Relaxed structures: Zn3Sn on amorphous HfO2

The learned potential PET-MAD made the oxide and the electrode by melting and quenching. DFT then relaxed the atoms toward forces of 0.1 eV/Å.

A periodic stack of oxide and electrode (Hf42O84Sn17Zn50), relaxed in r2SCAN:
193
Lattice="10.5 0 0 0 10.5 0 0 0 27.1182" pbc="T T T"
O 8.615 2.848 0.174
Hf 3.675 5.543 0.209
Hf 5.195 10.407 0.336
O 6.748 8.99 0.843
O 0.942 1.986 0.942
Hf 6.67 6.86 1.067
O 10.434 7.536 1.145
O 8.717 0.514 1.639
O 0.336 4.476 1.577
O 5.23 5.597 1.635
O 1.643 9.775 1.633
O 3.15 4.093 1.679
O 2.793 6.688 1.67
O 4.307 9.275 1.723
Hf 10.126 9.429 1.987
O 5.816 0.909 2.082
O 8.302 6.225 2.294
Hf 1.658 3.075 2.533
Hf 10.258 6.073 2.581
Hf 2.854 8.459 2.748
Hf 6.677 9.524 2.924
O 6.327 7.564 2.98
O 8.624 8.684 3.111
Hf 3.987 5.205 3.25
O 2.699 1.549 3.427
Hf 8.879 1.667 3.373
O 0.869 7.585 3.533
O 10.363 0.164 3.616
Hf 4.694 1.531 3.636
O 5.133 3.531 3.587
O 0.04 2.853 3.761
O 2.144 4.552 4.036
O 7.79 3.212 4.147
O 3.914 7.113 4.06
O 5.055 10.103 4.189
O 7.647 0.412 4.287
Hf 7.889 7.017 4.333
O 9.478 5.52 4.447
O 2.228 9.474 4.576
Hf 1.218 0.803 5.026
O 6.379 5.917 5.17
O 7.051 8.741 5.219
Hf 6.193 3.793 5.397
Hf 9.41 3.718 5.526
Hf 1.02 8.069 5.502
O 9.622 1.557 5.586
O 5.457 1.791 5.578
O 9.469 7.965 5.577
O 4.238 4.761 5.685
Hf 8.867 9.977 5.756
O 2.156 2.295 5.96
Hf 4.433 6.894 6.006
Hf 2.257 4.227 6.102
Hf 5.838 10.149 6.068
O 2.365 6.698 6.225
O 0.434 9.909 6.317
O 7.788 3.866 6.67
O 4.639 8.749 6.69
O 0.356 4.332 6.762
O 7.567 10.403 7.175
Zn 0.255 4.068 8.887
Sn 5.509 6.107 8.887
Sn 3.253 3.808 9.015
Sn 7.893 4.441 9.037
Zn 7.553 0.082 9.398
Sn 2.309 6.594 9.493
Sn 9.864 6.781 9.529
Zn 9.221 2.127 9.902
Zn 5.986 8.593 9.942
Sn 10.465 10.103 9.946
Zn 6.647 2.262 10.312
Zn 5.058 0.296 10.384
Zn 2.434 0.421 10.65
Zn 3.523 8.764 10.609
Zn 1.128 2.663 10.744
Zn 8.285 8.562 10.796
Zn 3.965 2.367 11.191
Zn 5.472 4.463 11.152
Zn 6.551 6.731 11.455
Zn 2.881 4.748 11.648
Zn 0.374 5.357 11.613
Zn 2.259 7.179 12.219
Sn 8.223 4.739 12.343
Sn 8.848 1.597 12.621
Sn 10.481 8.62 12.606
Zn 5.333 8.747 12.707
Zn 1.135 1.123 12.837
Zn 6.081 2.516 12.883
Zn 4.513 6.178 12.952
Zn 1.27 3.662 13.27
Zn 7.809 8.162 13.519
Sn 3.9 0.519 13.663
Zn 6.823 0.046 13.817
Zn 3.788 3.498 13.784
Zn 3.345 8.207 14.272
Sn 0.011 6.013 14.39
Zn 5.886 4.657 14.546
Zn 8.092 3.336 14.717
Zn 0.011 2.219 14.979
Zn 5.735 7.478 14.952
Sn 1.115 9.954 14.963
Zn 5.737 2.007 15.339
Zn 7.908 6.201 15.263
Zn 3.661 5.717 15.39
Zn 8.644 9.815 15.484
Zn 1.877 3.903 15.725
Zn 1.641 7.308 16.055
Zn 9.619 4.427 16.556
Zn 6.014 10.192 16.599
Zn 8.642 1.797 16.767
Zn 6.853 4.012 16.892
Sn 3.461 0.654 16.994
Zn 4.164 8.334 16.984
Zn 4.369 3.371 17.225
Zn 6.9 8.031 17.324
Zn 0.019 0.001 17.42
Zn 5.451 5.981 17.421
Zn 9.456 8.069 17.451
Zn 6.307 1.77 17.944
Sn 0.927 2.534 17.941
Sn 2.74 5.327 18.076
Zn 8.035 6.036 18.091
Zn 8.088 10.199 18.113
Zn 0.112 6.041 18.314
Sn 1.64 8.457 18.484
Sn 8.542 3.497 18.98
Zn 4.864 7.554 19.299
O 5.599 1.464 19.837
O 8.246 10.315 20.268
O 5.635 8.855 20.704
Hf 4.159 2.465 20.805
O 0.134 5.169 20.847
O 2.918 4.149 20.972
O 4.738 6.508 21.027
O 7.489 6.465 21.037
Hf 6.429 0.108 21.063
Hf 1.008 3.388 21.056
O 2.412 1.689 21.319
Hf 9.935 10.367 21.335
O 10.199 1.844 21.562
O 1.349 9.755 21.725
O 5.276 3.751 21.936
Hf 9.13 5.88 21.902
O 9.732 8.222 22.021
Hf 6.201 7.493 22.126
O 4.642 0.761 22.195
Hf 3.886 5.358 22.364
O 7.135 1.389 22.534
O 8.623 3.981 22.587
Hf 2.817 0.261 22.781
Hf 1.185 7.965 22.764
O 2.15 6.205 22.853
O 6.888 9.351 22.997
Hf 6.815 3.271 23.093
O 0.927 3.44 23.109
O 9.521 0.13 23.253
O 2.995 8.831 23.432
O 10.297 6.157 23.63
O 4.884 6.838 23.628
O 7.842 6.897 23.57
Hf 9.803 2.245 23.676
O 3.349 4.189 24.033
Hf 8.836 8.705 24.012
Hf 6.497 0.453 24.398
O 0.418 8.614 24.438
O 2.506 1.161 24.508
O 5.45 2.299 24.519
Hf 1.363 4.979 24.456
O 6.976 4.535 24.644
O 7.981 2.113 24.742
O 9.843 3.936 24.975
Hf 3.952 7.988 25.132
Hf 8.673 5.744 25.156
O 8.011 10.013 25.322
Hf 3.62 2.692 25.383
O 5.095 9.726 25.394
O 10.485 1.548 25.693
O 2.492 6.508 25.686
O 9.042 7.633 25.768
O 1.985 3.762 26.129
O 0.142 5.696 26.242
O 2.346 9.015 26.235
Hf 6.804 3.419 26.296
Hf 0.586 7.721 26.366
O 6.603 1.221 26.611
O 4.841 3.875 26.612
O 4.973 7.022 26.64
Hf 8.746 0.827 26.701
Hf 1.655 0.334 26.848
Hf 0.041 3.525 26.9
O 7.553 5.375 26.886
O 3.557 1.138 26.97
O 10.257 9.823 27.015

A periodic stack of oxide and electrode (Hf42O84Sn17Zn50), relaxed in r2SCAN:
193
Lattice="10.5 0 0 0 10.5 0 0 0 27.1205" pbc="T T T"
Hf 5.698 2.946 0.063
O 6.877 8.433 0.132
O 9.605 7.866 0.173
Hf 7.887 10.39 0.408
O 4.605 1.237 0.524
Hf 3.008 7.068 0.514
O 1.456 5.502 0.796
O 4.156 8.948 0.884
O 7.561 1.762 0.971
O 2.054 0.812 1.279
O 3.997 3.636 1.289
O 9.683 10.184 1.506
O 1.728 8.007 1.726
O 4.512 6.55 1.841
O 6.4 3.883 1.913
O 7.196 6.672 1.878
Hf 5.754 8.258 1.899
O 9.861 3.182 1.997
Hf 3.505 1.829 2.135
Hf 0.289 1.275 2.189
Hf 10.38 8.208 2.172
O 6.949 9.898 2.203
Hf 0.668 4.72 2.506
O 9.789 6.235 2.554
Hf 7.898 2.857 2.789
Hf 4.689 4.795 2.785
O 1.683 2.79 2.948
O 2.638 5.241 3.358
O 3.842 0.423 3.604
O 0.902 0.149 3.705
O 9.177 1.297 3.716
O 8.892 8.423 3.717
Hf 7.821 6.452 3.818
O 6.667 1.648 3.877
O 4.157 2.993 3.91
O 6.266 8.053 4.046
O 8.393 4.41 4.081
Hf 7.754 10.219 4.081
O 0.937 7.958 4.154
O 5.932 5.315 4.349
O 0.679 4.721 4.746
Hf 2.466 9.828 4.84
Hf 2.368 3.438 4.866
O 3.461 8.002 5.011
Hf 5.053 1.29 5.116
Hf 2.128 6.456 5.145
Hf 10.442 0.958 5.484
O 1.938 1.666 5.549
O 6.387 10.252 5.504
O 8.82 6.592 5.595
Hf 10.11 8.216 5.644
O 9.025 10.015 5.732
O 3.3 4.942 5.934
Hf 5.261 8.548 5.899
Hf 9.2 4.506 6.047
O 3.99 10.259 6.09
O 9.772 2.645 6.208
O 0.989 9.774 6.203
Hf 5.458 4.871 6.298
O 4.97 2.754 6.459
O 0.891 6.953 6.536
O 5.485 6.778 6.678
O 7.367 4.432 6.787
Zn 5.131 2.393 8.428
Zn 7.043 4.253 8.979
Sn 5.846 9.1 8.984
Sn 10.317 4.703 9.064
Sn 3.149 0.579 9.339
Zn 3.393 8.258 9.45
Sn 7.553 1.542 9.482
Sn 4.508 5.654 9.72
Zn 1.71 6.503 9.867
Zn 1.097 9.256 9.941
Sn 0.509 1.92 10.187
Zn 9.867 7.555 10.238
Sn 7.287 6.794 10.299
Zn 9.354 10.216 10.566
Zn 2.421 3.981 10.651
Zn 4.666 2.44 10.842
Zn 8.556 3.977 10.948
Zn 6.081 10.46 11.245
Zn 0.093 5.421 11.751
Zn 6.989 2.36 12.136
Zn 4.791 4.527 12.232
Sn 3.335 0.202 12.28
Sn 2.317 7.78 12.388
Zn 9.761 1.53 12.686
Zn 0.162 9.508 12.725
Zn 1.143 3.23 12.911
Zn 7.043 5.618 12.938
Zn 8.916 7.454 12.854
Zn 7.999 10.103 12.907
Sn 5.766 8.212 13.089
Zn 2.639 5.177 13.336
Zn 8.797 3.964 13.563
Zn 5.508 0.898 13.927
Zn 3.508 2.716 13.886
Zn 1.457 0.949 14.02
Zn 6.044 3.483 14.216
Zn 0.254 5.355 14.368
Zn 4.92 5.851 14.429
Zn 7.891 1.691 14.55
Zn 0.091 7.984 14.741
Zn 2.566 7.067 15.046
Zn 7.631 8.742 15.029
Zn 9.726 10.436 14.987
Zn 10.312 2.657 15.136
Zn 8.428 6.201 15.178
Sn 3.442 9.777 15.348
Zn 2.136 4.676 16.052
Zn 2.157 1.947 16.267
Zn 5.971 1.939 16.496
Zn 6.354 4.613 16.515
Zn 6.55 7.26 16.796
Zn 4.232 5.975 16.886
Zn 0.247 6.522 16.901
Zn 9.233 8.728 17.005
Zn 7.838 0.401 17.07
Zn 8.229 2.95 17.08
Zn 0.032 3.996 17.319
Zn 5.518 9.969 17.268
Sn 4.016 3.304 17.586
Zn 2.473 7.495 17.576
Sn 10.378 1.043 17.65
Sn 8.389 5.588 18.128
Sn 2.854 10.263 18.199
Zn 4.795 7.773 18.532
Zn 7.326 8.939 18.692
Sn 0.447 8.426 18.978
Sn 1.812 3.809 19.322
O 9.187 1.505 20.205
O 4.659 7.359 20.527
O 6.995 9.707 20.649
O 5.285 1.684 20.696
O 1.883 2.239 20.697
O 4.912 4.586 20.915
O 2.036 5.136 21.039
Hf 3.52 0.894 21.081
Hf 7.47 1.156 21.129
Hf 8.283 4.99 21.249
O 7.313 3.351 21.29
O 10.092 4.02 21.434
O 1.104 10.447 21.524
Hf 0.096 1.706 21.612
Hf 3.785 5.962 21.671
Hf 5.758 8.548 21.72
O 7.264 6.777 21.766
O 9.97 7.001 21.914
O 4.185 9.727 21.88
Hf 5.4 3.249 22.261
Hf 0.696 8.702 22.306
Hf 0.624 5.423 22.501
O 8.889 0.875 22.632
O 2.079 7.114 22.653
O 3.743 2.058 22.758
O 6.471 1.535 22.975
O 3.881 4.563 23.318
Hf 8.393 7.329 23.336
O 8.886 5.248 23.359
O 4.662 7.083 23.409
O 1.022 1.942 23.527
O 6.845 8.888 23.483
O 9.625 8.911 23.646
O 6.374 4.506 23.738
O 1.563 9.211 24.044
O 1.306 4.446 24.084
Hf 2.801 2.95 24.242
Hf 7.732 1.03 24.401
Hf 2.973 7.803 24.487
O 9.136 2.554 24.685
O 0.235 6.836 24.877
Hf 7.977 4.174 24.971
Hf 4.933 5.346 24.984
O 4.13 9.451 25.074
O 7.538 7.053 25.177
Hf 5.961 8.651 25.323
Hf 0.366 1.557 25.363
O 2.665 1.41 25.48
O 6.857 2.524 25.561
Hf 0.078 8.798 25.551
O 4.307 3.569 25.69
O 2.764 5.966 25.657
O 9.182 0.07 25.754
O 6.658 10.462 25.835
Hf 0.808 5.156 25.966
O 4.784 7.114 26.077
O 2.139 8.354 26.314
O 0.826 3.16 26.351
O 6.543 4.946 26.432
O 9.216 5.099 26.387
O 0.964 10.411 26.422
Hf 3.022 10.356 26.682
Hf 7.986 6.558 27.114

A periodic stack of oxide and electrode (Hf42O84Sn17Zn50), relaxed in r2SCAN:
193
Lattice="10.5 0 0 0 10.5 0 0 0 26.9181" pbc="T T T"
Hf 3.313 7.346 0.046
Hf 2.908 10.393 0.066
O 1.097 0.873 0.213
O 6.13 1.01 0.334
Hf 1.078 4.912 0.461
Hf 6.586 9.606 0.716
O 10.067 6.614 0.969
O 7.377 5.582 1.141
O 8.096 2.521 1.257
O 10.221 3.77 1.385
Hf 10.122 1.513 1.508
O 4.902 2.998 1.531
O 1.982 6.493 1.532
O 4.611 6.499 1.513
O 7.711 8.075 1.468
O 2.821 8.907 1.511
O 3.543 0.781 1.793
O 2.627 4.03 1.78
Hf 0.706 8.146 2.002
O 10.193 9.93 2.076
Hf 6.347 1.805 2.264
Hf 8.451 4.382 2.292
O 5.369 9.002 2.253
O 7.447 0.064 2.407
Hf 6.27 7.136 2.585
O 1.183 1.953 2.688
Hf 3.268 2.438 3.039
Hf 3.312 5.661 3.007
Hf 3.665 9.723 3.244
O 7.288 3.131 3.539
O 9.412 1.412 3.594
O 7.076 5.591 3.635
O 10.007 7.828 3.672
O 2.054 8.448 3.66
O 5.076 1.268 3.782
O 9.591 4.975 3.837
Hf 8.773 9.73 3.752
O 4.361 4.102 3.886
O 4.654 6.85 4.076
O 7.507 8.149 4.15
O 2.659 0.663 4.26
O 1.813 5.87 4.355
Hf 0.778 1.319 4.585
O 2.096 3.12 4.921
Hf 8.383 6.46 5.033
O 4.714 9.379 5.085
O 0.108 9.944 5.077
O 7.566 0.472 5.243
Hf 8.246 2.425 5.206
Hf 6.013 4.591 5.237
Hf 0.525 4.634 5.31
Hf 1.007 7.97 5.296
Hf 5.466 0.758 5.712
O 10.198 2.683 5.717
O 8.034 4.47 5.811
O 6.297 2.658 5.952
O 10.238 6.447 5.982
O 6.515 6.504 6.026
Hf 4.649 7.556 5.963
O 2.702 7.761 6.346
O 4.415 5.003 6.463
O 3.962 1.661 6.64
Hf 3.187 3.494 6.671
O 1.447 4.459 7.131
Sn 9.152 9.153 7.827
Sn 6.176 9.161 8.219
Zn 0.858 5.169 8.86
Sn 9.174 1.322 9.194
Sn 3.317 9.805 9.207
Zn 10.052 7.12 9.579
Sn 3.04 3.27 9.713
Sn 6.666 6.714 9.652
Zn 0.698 9.311 9.745
Zn 8.876 4.921 9.794
Zn 2.253 7.223 9.785
Zn 1.329 1.198 9.893
Sn 6.465 3.627 9.997
Zn 4.254 5.565 10.238
Sn 6.502 0.553 10.411
Zn 0.068 3.286 10.513
Zn 8.889 9.437 10.739
Zn 4.417 7.941 11.002
Zn 1.871 5.187 11.32
Sn 3.775 1.256 11.656
Zn 8.631 6.841 11.746
Zn 6.763 8.575 11.777
Zn 0.632 7.616 12.018
Zn 0.404 10.445 12.21
Zn 9.517 4.556 12.539
Zn 2.728 9.322 12.55
Sn 6.506 4.829 12.831
Zn 0.259 2.384 12.885
Zn 2.854 6.803 13.172
Zn 3.774 4.475 13.268
Zn 8.959 8.921 13.386
Zn 5.006 8.436 13.475
Zn 5.312 2.494 13.845
Zn 1.218 4.694 13.787
Zn 2.648 2.305 13.941
Sn 6.905 0.199 13.983
Zn 7.211 7.218 14.077
Zn 9.789 6.52 14.176
Sn 8.158 2.902 14.297
Zn 0.88 8.708 14.321
Zn 4.171 0.079 14.474
Zn 9.93 0.57 14.499
Zn 4.932 6.247 14.693
Zn 0.568 2.738 15.438
Zn 3.308 8.31 15.487
Zn 1.796 0.26 15.652
Zn 1.401 6.413 15.724
Zn 2.771 4.251 15.942
Zn 4.13 2.02 16.056
Zn 5.231 4.148 16.728
Zn 8.009 8.051 16.714
Zn 9.38 5.955 16.842
Zn 6.704 6.064 16.814
Sn 7.214 0.047 16.938
Zn 5.498 8.276 16.957
Sn 0.083 8.547 17.047
Sn 7.98 3.628 17.143
Zn 3.895 6.287 17.126
Zn 3.912 10.315 17.306
Sn 9.934 1.289 17.501
Zn 2.116 2.116 17.638
Zn 0.503 4.182 17.556
Sn 5.479 1.829 18.322
Zn 1.443 6.413 18.338
Zn 3.023 4.369 18.542
Zn 3.335 8.226 18.508
Zn 1.64 10.29 18.461
O 4.137 4.425 20.228
O 1.017 6.809 20.349
O 1.085 10.321 20.373
O 3.691 8.008 20.464
O 6.556 6.558 20.561
O 1.491 3.103 20.808
O 9.517 4.83 20.846
O 7.017 2.972 20.933
O 9.114 8.744 21.145
O 6.063 9.761 21.072
Hf 4.99 2.862 21.187
Hf 4.445 6.241 21.236
Hf 0.944 4.954 21.27
Hf 0.581 8.505 21.274
Hf 7.649 5.014 21.368
Hf 7.272 8.248 21.62
O 3.657 1.206 21.653
Hf 1.199 1.406 21.669
Hf 4.195 9.563 21.711
O 9.755 1.602 22.153
O 5.62 4.798 22.32
O 2.831 5.66 22.341
O 2.065 9.382 22.548
Hf 7.869 2.034 22.593
O 5.084 7.738 22.573
O 8.107 6.464 22.702
O 5.622 2.21 23.069
O 0.334 7.548 23.09
O 0.574 4.792 23.235
O 7.972 3.865 23.267
O 1.914 2.024 23.513
O 7.236 8.934 23.533
O 4.627 10.064 23.684
Hf 3.873 1.434 23.957
Hf 9.652 6.079 24.058
Hf 6.206 4.671 24.344
O 7.723 1.04 24.352
Hf 2.428 5.303 24.36
O 4.027 3.915 24.496
Hf 5.467 8.311 24.536
Hf 1.35 8.774 24.479
O 10.403 10.332 24.477
O 2.939 7.328 24.735
Hf 8.57 9.648 24.912
O 2.386 0.023 24.973
O 5.502 6.369 24.973
Hf 0.836 1.656 25.279
O 8.133 5.519 25.328
O 9.54 7.841 25.265
O 0.689 5.712 25.523
O 6.157 3.417 25.918
O 3.903 1.599 25.993
O 9.622 2.325 25.986
O 7.053 8.435 25.96
O 1.824 3.333 26.089
Hf 7.632 1.976 26.197
O 3.14 5.383 26.427
O 4.559 8.984 26.403
O 1.588 8.577 26.535
O 8.397 0.025 26.712
Hf 4.011 3.481 26.672
Hf 8.374 6.88 26.84

A periodic stack of oxide and electrode (Hf42O84Sn17Zn50), relaxed in r2SCAN:
193
Lattice="10.5 0 0 0 10.5 0 0 0 27.0551" pbc="T T T"
O 9.555 0.643 0.017
Hf 5.736 4.602 0.089
O 9.216 8.575 0.176
O 4.776 0.546 0.251
Hf 3.205 7.381 0.3
Hf 3.243 2.136 0.382
O 1.305 1.549 0.676
Hf 7.505 7.424 0.83
O 9.004 3.11 1.07
O 9.239 6.244 1.194
O 7.299 10.424 1.175
O 4.15 5.908 1.429
O 1.518 6.597 1.352
O 5.591 3.065 1.568
O 3.282 9.002 1.551
Hf 7.393 1.987 1.777
O 6.885 5.553 1.822
O 5.783 8.013 1.829
O 0.791 9.717 1.819
O 3.01 3.596 1.892
Hf 5.175 10.011 1.911
Hf 9.323 9.777 2.11
O 3.478 1.089 2.364
Hf 9.005 4.69 2.398
O 8.234 8.163 2.675
Hf 2.175 5.327 2.751
O 0.415 4.067 2.854
O 8.815 0.958 3.02
Hf 5.414 6.215 3.084
O 5.98 1.105 3.152
O 7.729 3.339 3.228
Hf 2.283 10.148 3.181
Hf 4.378 2.83 3.329
O 4.429 9.677 3.863
O 3.536 6.46 3.983
O 1.214 1.093 4.134
O 5.609 4.429 4.188
O 9.827 9.336 4.233
O 8.631 5.603 4.274
O 2.762 3.95 4.372
O 1.036 5.996 4.424
Hf 0.893 2.975 4.531
O 6.023 7.409 4.64
Hf 7.987 8.024 4.623
O 2.163 8.943 4.926
Hf 8.95 0.756 5.091
O 4.258 1.888 5.071
O 9.461 2.779 5.074
O 7.39 9.837 5.12
Hf 5.592 0.511 5.183
Hf 7.425 3.774 5.177
Hf 4.123 8.184 5.378
O 7.142 1.84 5.678
Hf 2.5 5.495 5.88
Hf 9.963 5.619 5.951
Hf 0.418 8.814 6.015
O 9.249 7.58 6.094
O 0.906 4.159 6.256
O 10.103 0.022 6.515
O 4.772 9.688 6.521
O 8.278 4.761 6.707
O 3.735 6.809 6.672
O 1.025 6.809 6.8
Sn 3.979 3.414 8.161
Zn 4.009 10.159 8.345
Zn 8.536 5.378 8.755
Zn 0.453 6.823 8.765
Sn 1.474 9.501 9.212
Sn 0.812 2.09 9.45
Zn 5.102 1.435 9.666
Sn 6.119 4.787 9.732
Sn 7.391 7.907 9.788
Sn 2.674 5.42 9.921
Sn 7.643 0.469 10.132
Zn 10.499 4.819 10.135
Zn 8.637 3.193 10.235
Zn 4.837 7.056 10.362
Zn 4.955 9.491 10.594
Zn 10.116 0.17 11.141
Zn 3.871 3.147 11.126
Sn 10.251 7.846 11.219
Zn 2.74 8.132 11.25
Zn 6.545 2.664 11.543
Zn 2.068 0.916 11.804
Zn 1.342 3.446 11.766
Zn 4.609 1.021 12.285
Zn 3.021 5.128 12.73
Sn 7.289 7.056 12.707
Zn 0.375 5.601 12.767
Zn 8.017 0.845 13.067
Zn 6.014 9.608 13.096
Sn 8.458 4.071 13.215
Zn 5.563 4.772 13.152
Zn 10.344 1.961 13.258
Zn 4.562 7.201 13.287
Zn 3.252 9.572 13.364
Zn 2.067 7.29 13.836
Zn 10.283 10.074 13.789
Zn 6.279 2.397 14.142
Zn 3.789 2.962 14.116
Zn 10.028 7.618 14.17
Zn 1.417 3.662 14.338
Zn 1.924 1.05 14.549
Zn 8.021 9.136 14.45
Zn 4.498 0.669 14.992
Zn 3.473 5.429 15.178
Zn 10.122 5.276 15.275
Zn 7.894 6.615 15.444
Zn 1.538 9.152 15.399
Zn 8.202 1.342 15.631
Sn 5.305 8.456 15.663
Zn 5.828 4.809 15.802
Zn 10.249 2.78 16.186
Zn 8.104 4.027 16.592
Zn 1.771 6.846 16.557
Zn 0.01 0.364 16.722
Zn 6.132 2.431 16.822
Zn 1.595 4.347 16.907
Sn 8.586 8.845 17.14
Zn 2.573 0.168 17.279
Zn 3.736 2.456 17.435
Zn 5.096 0.247 17.565
Sn 3.983 5.164 17.939
Zn 7.598 0.684 17.997
Sn 9.961 5.915 17.962
Sn 6.811 6.351 17.995
Zn 0.72 8.669 17.969
Sn 3.604 8.306 18.141
Sn 1.206 2.213 18.48
Zn 6.268 9.024 19.065
O 8.667 1.269 19.542
O 0.138 8.922 20.023
Hf 10.271 0.31 20.474
O 7.677 4.112 20.756
O 1.41 5.715 20.949
O 5.736 2.001 21.023
Hf 7.696 2.22 21.056
Hf 10.435 7.112 21.077
O 3.461 7.908 21.158
O 6.106 9.283 21.156
O 3.062 3.888 21.276
O 8.383 7.451 21.331
Hf 3.589 5.946 21.406
O 3.24 0.512 21.637
O 5.533 5.85 21.605
O 8.674 10.493 21.729
O 9.953 2.487 21.8
Hf 0.996 3.917 21.928
Hf 7.473 5.618 22.002
Hf 4.12 2.351 22.056
Hf 4.286 9.38 22.091
O 0.645 0.313 22.343
O 9.684 5.344 22.276
Hf 7.531 8.914 22.528
O 0.651 7.861 22.668
O 7.613 1.899 23.116
O 2.204 2.561 23.235
Hf 9.542 1.09 23.425
O 3.177 6.146 23.387
O 4.805 3.55 23.598
O 7.28 7.119 23.582
Hf 2.174 0.592 23.68
O 5.637 9.027 23.741
O 2.867 9.117 23.723
O 4.364 0.927 23.782
O 7.605 4.512 23.787
O 1.088 4.684 23.794
Hf 1.766 7.42 24.205
O 8.541 9.881 24.203
Hf 9.613 4.925 24.339
Hf 6.49 2.848 24.496
O 9.619 2.761 24.775
O 0.463 0.501 24.9
Hf 3.074 4.394 24.859
O 10.211 6.829 24.884
Hf 5.876 7.2 25.01
O 6.574 0.888 25.438
Hf 4.781 10.268 25.374
O 4.717 5.619 25.582
O 2.797 0.441 25.836
O 2.191 6.08 25.889
O 4.258 8.278 25.908
O 1.909 3.258 26.114
Hf 8.02 10.149 26.11
O 4.384 3.27 26.187
O 7.049 3.437 26.312
O 1.47 8.364 26.284
O 6.706 8.667 26.263
O 10.195 4.761 26.363
O 6.981 6.18 26.395
Hf 10.44 2.764 26.634
Hf 0.133 6.705 26.849
Hf 1.012 10.303 26.754
